Relaxed structures: Fm-3m BaO(100) on I-42d CaGeN2(001)

2 cells of BaO(100) on 1 of CaGeN2(001), with [010] along [010]; the film is strained by −1.5% and −1.5% in the plane and +1.3% along its normal. The learned potential PET-MAD placed the film on the substrate, for up to three pairs of terminations. DFT then relaxed up to 6 Å on each side of the interface, with the rest of the substrate held and the rest of the film rigid, and the same atoms of each slab alone.

The interface (14 Ba, 11 Ca, 11 Ge, 22 N and 14 O atoms), relaxed in r2SCAN+rVV10:
72
Lattice="5.4352 0 0 0 5.4352 0 0 0 50.4" pbc="T T F"
N 0.778 1.96 6.59
Ca 2.791 2.735 6.975
Ge 0.262 0.447 7.263
N 1.355 4.582 7.975
N 4.088 0.88 8.066
Ca 0.104 2.784 8.911
Ge 2.734 5.411 8.934
N 3.634 4.009 9.753
N 1.813 1.285 9.89
Ca 5.413 0.003 10.714
Ge 2.728 2.687 10.708
N 4.066 1.784 11.63
N 1.351 3.634 11.557
Ca 2.718 0 12.474
Ge 0 2.718 12.474
N 0.928 1.359 13.357
N 4.507 4.076 13.357
Ge 0 0 14.241
Ca 2.718 2.718 14.241
N 4.076 0.928 15.124
N 1.359 4.507 15.124
Ge 2.718 0 16.008
Ca 0 2.718 16.008
N 1.789 1.359 16.891
N 3.646 4.076 16.891
Ca 0 0 17.774
Ge 2.718 2.718 17.774
N 4.076 1.789 18.658
N 1.359 3.646 18.658
Ca 2.718 0 19.541
Ge 0 2.718 19.541
N 0.917 1.346 20.418
N 4.507 4.04 20.452
Ge 5.4 0 21.299
Ca 2.631 2.758 21.314
N 3.943 0.923 21.987
N 1.259 4.595 22.362
Ca 5.368 2.639 23.012
Ge 2.701 0.128 23.103
N 1.856 1.575 23.945
N 3.516 4.311 24.191
Ca 0.187 5.387 24.741
Ge 3.044 2.658 24.873
N 4.6 1.835 25.052
O 2.598 2.886 26.699
Ba 2.986 0.066 26.841
O 0.32 5.26 27.117
Ba 0.141 2.643 27.187
O 2.945 0.024 29.762
Ba 0.203 5.386 29.803
Ba 2.877 2.708 29.881
O 0.077 2.642 29.992
Ba 0.181 2.689 32.63
O 2.898 2.689 32.63
O 0.181 5.406 32.63
Ba 2.898 5.406 32.63
O 0.181 2.689 35.424
Ba 2.898 2.689 35.424
Ba 0.181 5.406 35.424
O 2.898 5.406 35.424
Ba 0.181 2.689 38.217
O 2.898 2.689 38.217
O 0.181 5.406 38.217
Ba 2.898 5.406 38.217
Ba 2.9 2.691 41.023
Ba 0.182 5.409 41.023
O 0.173 2.689 41.085
O 2.891 5.406 41.085
O 2.896 2.677 43.635
O 0.178 5.394 43.635
Ba 0.18 2.686 43.791
Ba 2.898 5.404 43.791

The strained slab of Fm-3m BaO(100) alone (14 Ba and 14 O atoms), relaxed in r2SCAN+rVV10:
28
Lattice="5.4352 0 0 0 5.4352 0 0 0 30.24" pbc="T T F"
Ba 0.185 2.688 6.761
Ba 2.902 5.405 6.761
O 2.902 2.684 6.911
O 0.184 5.402 6.911
O 0.184 2.688 9.435
O 2.902 5.405 9.435
Ba 2.903 2.688 9.524
Ba 0.185 5.405 9.524
Ba 0.187 2.689 12.327
O 2.904 2.689 12.327
O 0.187 5.407 12.327
Ba 2.904 5.407 12.327
O 0.187 2.689 15.12
Ba 2.904 2.689 15.12
Ba 0.187 5.407 15.12
O 2.904 5.407 15.12
Ba 0.187 2.689 17.913
O 2.904 2.689 17.913
O 0.187 5.407 17.913
Ba 2.904 5.407 17.913
Ba 2.906 2.692 20.719
Ba 0.188 5.409 20.719
O 0.179 2.689 20.781
O 2.897 5.407 20.781
O 2.902 2.677 23.331
O 0.184 5.395 23.331
Ba 0.187 2.687 23.487
Ba 2.904 5.404 23.487
